Relaxed structures: amorphous Mg36Si35Al29 oxide

A learned potential made each cell by melting and quenching, and set its density. DFT then relaxed only the atoms.

A cell of the glass (Al10Mg12O49Si11), relaxed in r2SCAN:
82
Lattice="10.0645 0 0 0 10.0645 0 0 0 10.0645" pbc="T T T"
O 3.446 1.674 0.109
O 0.805 6.754 0.171
O 5.814 9.486 0.331
O 8.958 9.577 0.447
Si 0.317 0.331 0.521
O 1.514 9.321 0.452
Si 0.34 5.223 0.558
O 8.534 2.705 1.041
Al 4.749 2.49 1.051
Mg 3.611 9.873 1.197
Al 7.315 9.506 1.261
O 1.316 4.187 1.389
O 9.065 5.472 1.439
Mg 9.432 7.646 1.387
O 7.529 7.883 1.818
O 0.463 0.954 2.016
Al 8.04 4.069 2.132
O 4.307 3.787 2.234
O 4.781 1.218 2.293
O 6.605 5.228 2.409
O 7.43 0.608 2.558
Al 8.966 1.621 2.703
O 6.762 2.99 2.941
Al 6.882 6.858 3.037
O 3.171 9.256 3.074
Al 0.85 3.953 3.157
O 0.211 7.977 3.158
O 9.275 3.323 3.284
Si 5.564 4.077 3.288
Mg 3.471 2.236 3.451
Mg 1.074 9.699 3.57
Al 6.135 1.382 3.685
O 5.388 7.578 3.731
O 0.713 5.512 3.86
O 1.814 2.843 4.093
Si 4.305 8.798 4.139
O 9.458 0.637 4.182
O 8.229 6.696 4.232
Si 9.9 6.792 4.197
O 4.99 2.712 4.482
O 5.443 5.087 4.576
O 5.225 10.04 4.678
O 7.308 1.577 5.273
O 3.632 7.86 5.346
Al 4.8 6.505 5.39
O 1.598 9.688 5.466
Si 8.662 0.717 5.57
O 0.082 7.131 5.802
Mg 1.273 2.798 5.953
Mg 5.092 3.779 6.1
Mg 8.139 7.591 6.068
Mg 1.875 7.894 6.265
O 8.003 9.484 6.292
O 6.194 6.936 6.403
Mg 6.137 0.358 6.451
O 3.838 5.347 6.478
O 9.922 1.25 6.598
O 1.306 4.517 6.775
Si 1.257 0.324 6.875
O 2.309 1.529 7.183
O 5.429 2.312 7.44
Si 2.619 5.138 7.549
Mg 10.051 5.766 7.519
Si 6.649 6.291 7.834
O 8.252 6.444 7.774
O 6.211 4.705 7.853
O 2.022 6.668 7.923
O 1.318 9.125 7.906
O 5.024 9.65 7.906
Mg 3.932 1.29 8.266
O 7.925 2.727 8.289
Si 6.393 3.163 8.472
O 3.023 4.213 8.769
O 5.94 7.219 8.957
Si 5.143 8.632 9.169
O 10.058 4.363 9.256
Al 1.905 8.005 9.292
O 0.419 1.61 9.544
Al 9.144 2.797 9.497
O 3.633 8.332 9.713
Mg 1.992 2.998 9.842
O 5.906 3.046 9.978

A cell of the glass (Al10Mg11O48Si11), relaxed in r2SCAN:
80
Lattice="9.9922 0 0 0 9.9922 0 0 0 9.9922" pbc="T T T"
O 1.3 9.623 0.031
O 4.579 3.138 0.124
O 3.76 8.439 0.294
Si 0.581 1.042 0.435
Al 5.454 4.708 0.373
O 9.039 8.168 0.516
O 4.316 5.998 0.672
Al 0.77 8.059 0.742
O 6.59 9.534 0.752
O 1.7 1.882 1.223
O 9.226 0.849 1.255
Mg 5.364 7.965 1.477
Al 8.22 9.446 1.471
O 6.892 6.673 1.575
O 5.99 4.296 2.036
Mg 4.962 2.526 2.165
O 1.202 4.236 2.283
O 0.786 7.679 2.498
Si 1.785 2.756 2.591
O 8.566 4.847 2.551
Si 7.086 5.422 2.573
Mg 1.599 5.944 3.044
O 6.221 1.415 3.161
O 3.28 2.612 3.183
O 8.247 9.208 3.207
O 3.456 6.419 3.418
O 5.196 8.418 3.368
Al 9.583 3.838 3.546
O 0.591 2.3 3.626
Al 9.66 8.296 3.794
O 6.605 5.846 4.114
Si 3.965 7.77 4.161
Mg 6.558 9.506 4.299
O 8.218 2.835 4.381
Si 6.666 2.281 4.466
O 2.904 8.902 4.48
Mg 4.636 5.145 4.563
O 0.523 4.915 4.68
O 8.979 6.956 4.67
Mg 9.426 1.201 4.773
O 5.482 3.346 4.795
O 0.358 9.47 4.891
Mg 3.663 2.619 5.307
Si 7.541 6.673 5.27
O 2.987 4.437 5.428
O 6.676 1.125 5.649
Al 1.922 9.715 5.633
O 4.269 7.06 5.688
O 6.775 8.025 5.688
Si 1.51 4.756 5.925
O 2.233 1.421 5.97
O 7.365 5.714 6.613
O 9.677 1.355 6.76
O 1.588 6.126 6.903
Al 2.938 7.295 6.875
O 0.936 3.761 7.093
Mg 5.811 7.141 7.232
O 2.403 8.921 7.168
Mg 5.971 1.778 7.398
Al 1.3 2.025 7.368
O 4.473 3.017 7.453
O 7.78 2.928 7.848
Si 8.746 1.636 8.049
Al 7.888 4.706 8
O 3.97 6.847 8.208
O 5.204 0.228 8.473
O 7.753 0.461 8.509
O 2.59 1.758 8.634
Al 1.11 5.284 8.558
O 6.711 7.959 8.726
Si 3.556 3.101 8.79
O 9.344 5.413 8.757
Mg 3.195 9.826 8.895
O 2.565 4.375 8.987
O 0.057 1.876 9.055
Si 6.514 9.507 9.1
O 6.69 5.125 9.213
Si 3.427 6.954 9.747
Mg 7.911 6.723 9.836
O 1.736 6.779 9.759

A cell of the glass (Al8Mg12O48Si12), relaxed in r2SCAN:
80
Lattice="10.0252 0 0 0 10.0252 0 0 0 10.0252" pbc="T T T"
O 0.416 1.081 0.351
Mg 7.916 1.713 0.498
Al 9.766 9.428 0.471
O 6.2 7.651 0.567
Si 2.611 9.296 0.943
O 5.845 1.726 1.011
O 9.869 5.426 1.081
O 1.189 8.544 1.212
O 8.331 10.002 1.314
O 7.952 3.381 1.443
O 3.722 8.222 1.397
Mg 1.585 6.412 1.519
O 2.807 0.685 1.688
Si 5.267 7.921 1.861
Si 9.147 4.316 1.963
Mg 1.021 1.464 2.318
Mg 4.649 0.934 2.384
Mg 6.182 3.301 2.441
O 5.815 9.289 2.558
Al 7.598 9.329 2.738
O 0.181 3.304 2.753
O 5.239 6.663 2.81
O 8.143 7.711 2.935
O 2.603 5.673 3.063
O 4.37 2.859 3.176
O 8.434 5.059 3.246
O 0.633 0.045 3.664
Al 3.926 6.394 3.932
Si 8.694 6.565 3.883
Mg 1.231 4.678 3.967
O 0.299 6.613 3.999
O 8.024 0.253 4.124
O 4.104 0.708 4.392
O 6.752 3.294 4.368
Mg 1.29 8.249 4.449
Si 3.719 2.285 4.528
Mg 8.655 3.154 4.467
O 2.138 2.656 4.638
O 3.306 7.975 4.59
Si 9.484 0.179 4.801
O 4.899 5.588 5.176
O 7.962 6.445 5.325
Al 4.132 9.306 5.42
O 9.591 1.631 5.54
O 0.096 4.132 5.505
Al 5.725 4.067 5.511
O 9.887 8.937 5.751
O 4.351 2.933 5.949
Al 0.913 2.648 5.963
Mg 6.21 6.751 6.065
O 5.709 8.807 6.098
Mg 9.229 5.496 6.514
O 3.176 9.917 6.739
O 6.54 4.549 7
O 8.066 9.301 7.335
O 1.759 2.49 7.446
O 9.957 6.992 7.359
Al 3.364 3.228 7.481
O 3.087 4.921 7.542
Si 6.488 9.087 7.542
Si 9.557 8.553 7.553
O 2.827 7.536 7.655
Si 2.438 9.076 7.863
O 0.879 9.519 7.904
O 6.35 7.453 8.018
O 8.855 4.617 8.258
Si 7.311 4.202 8.407
O 5.827 0.141 8.505
Si 2.958 6.16 8.538
O 6.995 2.658 8.846
O 3.942 2.363 8.873
Mg 1.912 1.51 9.146
Mg 9.814 6.208 9.236
Al 5.497 1.698 9.296
O 9.281 8.273 9.283
O 4.353 6.296 9.361
Si 5.908 6.644 9.381
O 2.862 9.652 9.369
O 6.707 5.258 9.524
O 1.78 6.124 9.608

A cell of the glass (Al10Mg12O49Si11), relaxed in r2SCAN:
82
Lattice="10.0645 0 0 0 10.0645 0 0 0 10.0645" pbc="T T T"
Mg 9.333 2.795 0.065
Si 6.104 2.922 0.069
Si 5.607 7.112 0.099
O 5.987 8.715 0.124
O 0.082 4.56 0.23
O 3.942 7.164 0.172
O 2.42 3.257 0.288
O 9.513 7.016 0.66
O 7.557 2.968 0.821
O 0.212 1.182 0.973
O 6.466 6.248 1.089
Mg 3.478 8.874 1.135
O 1.513 8.562 1.296
O 5.35 3.509 1.397
Mg 3.63 2.594 1.627
Mg 1.509 4.343 1.728
Si 0.544 7.401 1.861
Al 6.863 4.06 2.312
Mg 7.835 6.875 2.342
Si 0.675 1.4 2.53
O 1.399 6.171 2.454
O 2.335 1.09 2.717
O 0.311 2.986 2.812
O 8.351 5.024 2.782
O 3.206 4.045 2.892
O 9.494 7.884 2.968
O 4.254 9.196 3.055
O 5.785 4.892 3.512
O 7.499 2.823 3.628
O 6.596 7.864 3.567
O 0.033 0.459 3.68
Al 9.037 3.73 3.758
Al 2.79 9.847 3.9
Si 4.321 4.332 4.006
Si 5.608 9.031 4.062
Al 0.069 8.884 4.249
Mg 2.249 6.407 4.276
O 1.793 8.433 4.263
O 6.163 0.423 4.414
Al 6.406 2.106 4.776
O 4.772 2.912 4.815
Mg 5.845 6.414 4.813
O 3.958 5.617 4.959
O 2.034 3.403 5.279
O 9.518 4.033 5.455
O 5.068 8.303 5.474
O 3.214 0.248 5.561
O 1.179 5.925 5.837
Mg 3.264 2.159 5.91
O 9.599 8.391 5.88
Si 1.009 4.311 6.069
O 7.026 2.502 6.393
O 6.849 5.691 6.447
O 8.779 0.665 6.641
Al 3.934 9.048 6.581
Mg 8.242 4.271 6.959
Mg 1.045 7.45 7.053
Si 9.073 9.253 7.155
O 2.984 7.876 7.45
Si 7.934 1.758 7.523
O 1.097 3.959 7.649
Mg 5.289 4.94 7.627
Al 7.373 6.772 7.72
O 7.602 8.547 7.669
O 3.342 2.164 7.941
O 4.825 9.988 7.898
O 8.843 2.861 8.206
O 3.513 5.064 8.318
O 8.822 5.979 8.313
O 0.138 9.079 8.268
O 5.859 6.692 8.588
O 7.271 0.915 8.725
Al 2.48 3.662 8.675
O 6.105 3.666 8.738
Al 6.397 9.525 8.719
Al 3.02 6.67 8.767
Si 3.966 1.009 8.905
O 1.259 6.563 8.918
Si 9.942 5.936 9.539
O 2.932 0.11 9.737
Mg 0.97 9.81 9.919
O 5.043 1.569 9.997

A cell of the glass (Al10Mg11O48Si11), relaxed in r2SCAN:
80
Lattice="9.9922 0 0 0 9.9922 0 0 0 9.9922" pbc="T T T"
O 6.092 1.029 0.089
O 3.644 2.287 0.365
Si 4.057 3.856 0.582
O 5.63 4.034 0.632
Al 2.589 6.079 0.593
Si 9.56 6.235 0.827
O 0.978 5.495 1.069
Mg 2.259 1.094 1.231
Si 9.117 9.076 1.181
O 0.252 0.272 1.321
O 8.158 1.88 1.269
O 0.892 2.658 1.607
O 9.942 7.719 1.551
Si 4.655 7.972 1.577
Al 6.624 0.749 1.765
O 3.253 4.655 1.766
O 8.357 5.781 1.834
Si 9.624 1.724 1.934
O 3.095 7.435 1.868
Mg 6.348 5.105 2.028
O 7.894 9.404 2.223
O 5.036 9.457 2.161
O 5.679 6.94 2.251
Mg 1.457 4.264 2.608
O 2.815 0.706 3.063
O 5.969 1.503 3.262
Mg 1.566 7.594 3.328
O 9.454 1.566 3.526
Al 8.821 5.8 3.605
Al 4.483 0.516 3.653
O 8.325 4.148 3.829
O 0.578 5.894 3.778
O 5.565 4.767 3.975
Mg 8.341 8.976 4.085
Mg 5.734 6.865 4.163
Mg 6.628 3.054 4.416
O 0.274 8.729 4.429
Al 9.445 3.011 4.541
O 7.815 7.024 4.505
Mg 2.007 1.576 4.634
O 1.167 3.424 4.582
O 2.7 7.199 5.039
O 4.729 8.951 4.954
O 3.95 1.545 5.184
O 7.54 0.068 5.482
Mg 1.55 5.357 5.485
Al 4.926 4.824 5.65
O 8.249 2.593 5.787
Si 3.41 8.405 5.816
Si 0.653 9.298 5.892
O 2.263 9.589 5.924
O 0.122 0.873 5.977
O 5.761 6.294 6.07
O 5.539 3.262 6.234
Si 8.485 1.103 6.302
O 3.297 4.867 6.266
Al 7.454 6.648 6.326
Si 4.443 2.112 6.613
Mg 5.969 9.354 6.636
O 8.664 5.519 6.768
O 0.042 8.538 7.149
O 7.29 8.079 7.304
O 3.993 8.299 7.367
O 0.976 4.739 7.548
O 5.157 0.964 7.556
O 3.258 2.587 7.614
Al 2.66 4.244 7.783
O 8.25 0.732 7.864
Si 9.388 4.9 8.093
Al 8.592 8.926 8.069
O 8.762 3.578 8.687
Si 3.514 8.326 8.977
O 9.251 6.13 9.245
Al 4.535 1.117 9.296
Mg 7.686 2.14 9.335
O 2.358 7.273 9.269
O 3.312 4.768 9.354
O 3.241 9.882 9.439
O 8.513 8.877 9.751
O 4.801 7.906 9.927

A cell of the glass (Al8Mg12O48Si12), relaxed in r2SCAN:
80
Lattice="10.0252 0 0 0 10.0252 0 0 0 10.0252" pbc="T T T"
Si 2.714 8.417 0.221
O 6.422 2.38 0.444
O 9.079 8.81 0.609
O 9.55 1.499 0.729
Si 7.756 7.849 0.684
O 3.998 9.326 0.691
O 9.482 3.935 0.84
O 6.641 9.06 1.107
O 2.964 5.259 1.361
O 1.898 7.842 1.515
Mg 8.031 0.444 1.667
Si 0.159 2.724 1.707
O 1.766 2.691 1.713
Si 5.106 8.827 1.75
Si 6.265 2.869 1.97
O 8.07 6.865 1.955
O 5.041 7.277 2.026
Al 3.043 3.725 2.267
O 6.879 4.301 2.292
Mg 9.963 7.944 2.279
O 4.616 2.731 2.417
Mg 9.001 5.016 2.596
Mg 6.338 6.101 2.683
Al 2.359 6.392 2.741
O 6.967 1.69 2.836
O 0.601 6.272 3.141
O 4.861 9.74 3.112
O 9.541 2.868 3.194
O 8.692 9.466 3.253
Al 4.566 1.369 3.656
O 2.847 4.575 3.766
O 3.172 7.164 4.078
O 2.924 1.526 4.331
Mg 8.068 2.264 4.399
O 5.969 5.738 4.545
O 8.615 5.366 4.61
Mg 4.398 8.491 4.722
Si 8.135 9.161 4.714
O 6.709 8.432 4.956
O 5.514 1.778 5.058
Mg 4.068 5.754 5.104
Mg 2.342 3.407 5.232
Mg 0.386 6.198 5.161
Si 7.24 5.266 5.388
O 9.296 8.188 5.391
O 1.072 0.115 5.633
O 8.16 0.548 5.695
Si 2.562 0.796 5.786
O 7.027 3.652 5.77
Si 5.532 2.958 6.124
O 4.279 4.001 6.073
O 3.586 9.648 6.132
O 1.126 4.64 6.154
Si 0.441 8.841 6.366
O 4.685 7.298 6.471
O 1.418 7.624 6.592
Al 6.338 7.776 6.622
O 2.494 2.061 6.773
O 7.253 6.178 6.802
Si 8.09 0.208 7.386
Mg 3.144 8.112 7.435
O 6.944 9.13 7.551
O 9.567 9.448 7.623
O 5.492 2.47 7.669
Si 0.776 4.579 7.751
Mg 3.507 3.291 7.894
O 9.757 5.776 8.085
O 0.171 3.166 8.23
Al 8.071 5.767 8.396
O 8.197 1.387 8.451
O 2.23 4.722 8.514
O 7.604 4.121 8.83
Al 6.043 3.363 9.088
O 1.889 9.292 9.189
O 4.624 4.338 9.317
O 3.332 7.191 9.308
Al 8.903 2.894 9.353
O 7.396 6.997 9.412
Mg 0.136 10.004 9.474
Al 3.328 5.472 9.68
